Relaxed structures from a DFT study of these cases:
- MoOCl4 adsorbed on a full inhibitor layer of butylphosphonic acid (bound by BuPO3H2 + OH* → PC4H10O3* + H2O; 3.4 per nm²) on amorphous SiO2 with 4.1 OH per nm²
- the reaction [C4H9O3P]H* + MoOCl4 → [C4H9O3P]MoOCl3* + HCl at a full inhibitor layer of butylphosphonic acid (bound by BuPO3H2 + OH* → PC4H10O3* + H2O; 3.4 per nm²) on amorphous SiO2 with 4.1 OH per nm²
- the reaction O-H* + MoOCl4 → O-MoOCl3* + HCl at a full inhibitor layer of butylphosphonic acid (bound by BuPO3H2 + OH* → PC4H10O3* + H2O; 3.4 per nm²) on amorphous SiO2 with 4.1 OH per nm²
- MoOCl4 adsorbed on a full inhibitor layer of butylphosphonic acid (bound by BuPO3H2 + OH* → PC4H10O3* + H2O; 3.4 per nm²), less one molecule per cell, on amorphous SiO2 with 4.1 OH per nm²
- the reaction [C4H9O3P]H* + MoOCl4 → [C4H9O3P]MoOCl3* + HCl at a full inhibitor layer of butylphosphonic acid (bound by BuPO3H2 + OH* → PC4H10O3* + H2O; 3.4 per nm²), less one molecule per cell, on amorphous SiO2 with 4.1 OH per nm²
- the reaction O-H* + MoOCl4 → O-MoOCl3* + HCl at a full inhibitor layer of butylphosphonic acid (bound by BuPO3H2 + OH* → PC4H10O3* + H2O; 3.4 per nm²), less one molecule per cell, on amorphous SiO2 with 4.1 OH per nm²

They can include metastable forms and reference structures, such as a clean host or a free molecule. Learned potentials proposed many of the starting structures, and made any amorphous part.

A slab (C16H48O68P4Si29), relaxed in r2SCAN+rVV10 with the first 34 atoms held:
165
Lattice="12.0481 0 0 -0.1842 12.0409 0 0 0 30" pbc="T T F"
H 6.495 8.504 6
H 1.397 2.37 6.221
H 5.891 4.253 6.189
H 11.44 11.547 6.236
O 0.269 11.591 6.618
O 0.771 2.226 6.933
O 8.161 3.645 7.092
H 10.633 4.226 7.212
Si 6.606 3.958 7.436
Si 6.571 8.685 7.449
Si 0.771 0.764 7.654
O 7.192 10.182 7.744
H 2.94 4.14 7.884
Si 9.444 3.98 8.027
O 5.941 2.668 8.148
O 7.549 7.546 8.092
O 5.076 8.57 8.086
O 2.237 0.405 8.21
O 6.488 5.182 8.481
O 9.145 0.083 8.704
O 11.695 0.874 8.784
O 9.067 5.368 8.81
O 3.884 10.753 8.875
O 9.703 2.679 8.951
Si 7.654 6.183 8.968
Si 7.948 10.878 9.001
Si 3.326 0.06 9.346
Si 10.2 1.178 9.301
Si 4.285 9.267 9.312
O 8.806 9.659 9.647
O 2.968 8.441 9.835
O 6.863 11.426 10.101
O 5.329 9.28 10.562
O 2.308 11.819 10.685
Si 2.992 4.302 9.328
O 2.987 5.897 9.462
O 4.471 1.168 9.664
Si 5.353 2.528 9.664
O 4.36 3.751 9.984
O 1.781 3.609 10.158
O 7.325 6.468 10.519
Si 2.856 7.025 10.579
O 6.513 2.685 10.801
O 10.343 1.11 10.903
Si 9.193 9.493 11.22
O 1.425 6.8 11.315
O 10.674 10.047 11.472
O 11.734 3.281 11.592
O 4.15 7.023 11.568
Si 1.303 3.321 11.682
Si 7.091 11.498 11.707
O 9.037 3.18 11.794
O 9.016 7.985 11.754
Si 10.449 2.366 11.934
Si 4.988 8.385 11.919
O 7.911 0.893 11.994
Si 7.586 2.466 11.997
Si 7.686 7.073 11.967
Si 2.024 0.307 12.13
O 8.189 10.393 12.112
O 1.995 1.94 12.216
O 0.327 11.861 12.334
O 6.426 7.954 12.52
O 1.724 4.576 12.66
O 5.863 11.301 12.739
Si 1.189 6.116 12.771
Si 11.471 10.61 12.754
O 3.993 9.23 12.876
O 8.021 5.907 13.016
O 0.36 9.364 13.178
O 2.773 11.612 13.231
O 10.746 1.777 13.401
O 11.716 6.128 13.352
O 7.057 2.779 13.509
O 1.941 7.167 13.776
Si 3.371 10.279 13.943
O 10.471 11.19 13.92
H 4.621 4.852 14.277
Si 1.152 8.508 14.301
Si 10.247 0.654 14.429
O 5.076 5.691 14.424
Si 5.936 11.283 14.399
Si 8.546 5.639 14.521
O 8.66 0.824 14.598
O 9.202 4.176 14.627
H 7.963 10.335 14.568
Si 7.384 1.81 14.791
H 3.146 2.436 14.811
O 6.158 0.771 14.899
Si 11.28 6.566 14.873
O 9.682 6.754 14.923
O 2.261 9.526 14.874
O 7.079 10.285 14.942
O 4.538 10.705 14.951
H 1.614 0.532 15.077
O -0.011 7.959 15.289
H 9.491 4.042 15.576
O 7.31 5.878 15.562
H 5.497 8.114 15.734
C 3.104 1.931 15.781
O 10.916 0.985 15.859
C 1.79 1.186 15.939
H 3.963 1.266 15.853
H 0.982 1.917 15.938
O 11.856 5.453 15.913
P 5.768 5.763 15.858
O 7.514 2.619 16.195
H 3.205 7.288 16.345
C 5.357 7.364 16.519
H 0.209 10.78 16.546
H 3.2 2.692 16.558
O 5.394 4.631 16.729
O 9.893 4.404 17.096
C 3.958 7.421 17.13
C 1.74 0.336 17.208
H 3.838 9.568 17.175
H 2.421 11.706 17.222
P 11.299 4.846 17.283
H 6.114 7.576 17.28
P 11.034 0.462 17.356
H 5.367 3.109 17.422
H 10.705 7.795 17.381
C 0.288 11.516 17.354
P 7.162 2.018 17.646
O 0.262 3.728 17.633
O 9.656 11.546 17.603
H 8.335 8.822 17.658
H 8.728 11.988 17.695
O 7.55 0.587 17.76
O 5.614 2.214 17.779
H 3.834 6.581 17.821
H 1.55 8.688 17.771
H 11.842 2.841 17.906
C 3.718 8.732 17.868
H 1.834 0.985 18.084
H 8.752 6.4 18.137
O 11.118 1.63 18.275
H 0.304 10.957 18.292
C 10.651 7.38 18.392
C 11.526 6.128 18.515
H 0.541 6.383 18.475
C 2.344 8.782 18.518
H 7.709 4.111 18.578
H 4.492 8.856 18.633
H 9.032 2.963 18.694
C 8.389 8.459 18.687
C 7.956 3.076 18.83
C 9.191 7.168 18.779
H 11.08 8.151 19.041
H 7.369 8.322 19.052
H 2.191 9.722 19.052
H 2.222 7.969 19.239
H 8.845 9.254 19.282
H 11.359 5.641 19.482
H 9.153 6.774 19.802
C 7.545 2.733 20.263
H 6.463 2.838 20.381
H 7.784 1.686 20.472
H 8.026 4.674 21.044
H 9.342 3.519 21.135
C 8.26 3.628 21.269
C 7.88 3.309 22.707
H 6.806 3.435 22.864
H 8.131 2.277 22.958
H 8.398 3.96 23.413

A slab (C16Cl3H47MoO69P4Si29), relaxed in r2SCAN+rVV10 with the first 34 atoms held:
169
Lattice="12.0481 0 0 -0.1842 12.0409 0 0 0 30" pbc="T T F"
H 6.495 8.504 6
H 1.397 2.37 6.221
H 5.891 4.253 6.189
H 11.44 11.547 6.236
O 0.269 11.591 6.618
O 0.771 2.226 6.933
O 8.161 3.645 7.092
H 10.633 4.226 7.212
Si 6.606 3.958 7.436
Si 6.571 8.685 7.449
Si 0.771 0.764 7.654
O 7.192 10.182 7.744
H 2.94 4.14 7.884
Si 9.444 3.98 8.027
O 5.941 2.668 8.148
O 7.549 7.546 8.092
O 5.076 8.57 8.086
O 2.237 0.405 8.21
O 6.488 5.182 8.481
O 9.145 0.083 8.704
O 11.695 0.874 8.784
O 9.067 5.368 8.81
O 3.884 10.753 8.875
O 9.703 2.679 8.951
Si 7.654 6.183 8.968
Si 7.948 10.878 9.001
Si 3.326 0.06 9.346
Si 10.2 1.178 9.301
Si 4.285 9.267 9.312
O 8.806 9.659 9.647
O 2.968 8.441 9.835
O 6.863 11.426 10.101
O 5.329 9.28 10.562
O 2.308 11.819 10.685
Si 3.004 4.3 9.326
O 2.996 5.893 9.476
O 4.468 1.164 9.658
Si 5.355 2.518 9.664
O 4.368 3.745 9.986
O 1.779 3.599 10.123
O 7.328 6.452 10.523
Si 2.849 7.029 10.583
O 6.515 2.625 10.801
O 10.328 1.105 10.905
Si 9.181 9.487 11.223
O 1.397 6.827 11.288
O 11.708 3.288 11.525
O 10.656 10.043 11.504
Si 1.275 3.319 11.637
O 4.133 7.029 11.588
O 9.02 7.973 11.746
Si 7.084 11.504 11.709
O 9.012 3.189 11.766
Si 10.426 2.386 11.906
Si 4.989 8.389 11.921
Si 7.578 2.454 12.015
Si 7.687 7.068 11.966
Si 1.995 0.297 12.125
O 7.933 0.877 12.073
O 8.152 10.367 12.106
O 1.956 1.933 12.172
O 0.299 11.857 12.356
O 6.433 7.958 12.503
O 1.666 4.591 12.603
Si 1.139 6.13 12.732
O 5.829 11.338 12.713
Si 11.401 10.643 12.801
O 3.996 9.252 12.856
O 8.015 5.918 13.038
O 11.671 6.138 13.332
O 0.257 9.407 13.323
O 2.724 11.598 13.25
O 10.719 1.86 13.395
O 7.054 2.822 13.503
O 1.905 7.168 13.744
Si 3.377 10.272 13.942
O 10.338 11.291 13.874
Si 1.126 8.497 14.344
Si 5.93 11.348 14.371
Si 10.246 0.759 14.46
H 2.442 1.688 14.549
H 7.988 10.425 14.455
Si 8.487 5.682 14.564
H 2.748 4.182 14.687
O 9.107 4.207 14.732
O 8.723 1.081 14.848
H 4.143 6.351 14.844
O 6.166 0.826 14.879
Si 7.334 1.941 14.863
Si 11.258 6.531 14.872
O 4.989 6.818 14.875
O 2.297 9.473 14.871
O 7.128 10.399 14.885
O 4.546 10.741 14.935
O 9.668 6.756 14.959
H 1.101 2.507 15.324
C 2.156 2.246 15.441
O 0.025 7.862 15.35
H 4.057 3.281 15.452
C 2.994 3.514 15.513
O 7.235 5.944 15.56
H 1.484 11.618 15.575
H 9.391 4.065 15.673
O 11.187 0.983 15.782
O 11.801 5.332 15.847
O 7.195 2.855 16.193
P 5.86 6.426 16.154
H 6.76 8.596 16.235
H 2.823 4.048 16.45
C 1.558 0.029 16.566
C 2.355 1.333 16.646
H 3.414 1.064 16.709
P 11.842 0.002 16.84
H 4.332 8.894 16.84
O 11.065 10.703 16.874
O 5.195 5.412 16.997
C 6.267 7.95 16.968
O 9.944 4.319 17.231
P 11.36 4.751 17.256
H 1.756 11.326 17.271
H 5.035 3.776 17.399
O 0.331 3.572 17.488
H 6.094 10.585 17.531
H 2.136 1.864 17.576
O 5.143 2.82 17.645
H 11.039 7.789 17.605
C 5.084 8.678 17.606
P 6.672 2.433 17.669
H 11.951 2.724 17.701
H 7.018 7.694 17.723
O 6.916 1.019 17.974
H 3.69 11.059 17.961
O 11.614 0.86 18.191
H 0.855 6.153 18.284
H 9.021 6.553 18.34
H 4.606 8.03 18.349
C 5.532 9.986 18.252
H 7.166 4.614 18.418
C 11.843 5.959 18.481
C 11.046 7.262 18.563
H 8.964 9.091 18.551
H 8.514 3.525 18.685
C 7.434 3.614 18.772
C 4.369 10.809 18.779
C 9.623 7.089 19.081
H 6.233 9.769 19.065
H 11.586 7.924 19.247
H 4.724 11.747 19.208
H 11.801 5.429 19.439
C 8.994 8.432 19.422
H 3.799 10.265 19.538
O 9.306 11.725 19.555
H 7.976 8.317 19.799
Mo 10.931 0.381 19.939
Cl 0.274 10.771 19.917
H 9.638 6.45 19.972
Cl 10.633 2.632 20.222
C 6.966 3.405 20.214
H 9.575 8.939 20.197
H 5.872 3.392 20.256
H 7.299 2.421 20.563
H 7.142 5.466 20.792
C 7.492 4.489 21.147
H 8.585 4.517 21.086
Cl 10.897 0.19 22.223
C 7.063 4.275 22.591
H 5.974 4.254 22.677
H 7.442 3.324 22.972
H 7.434 5.068 23.242
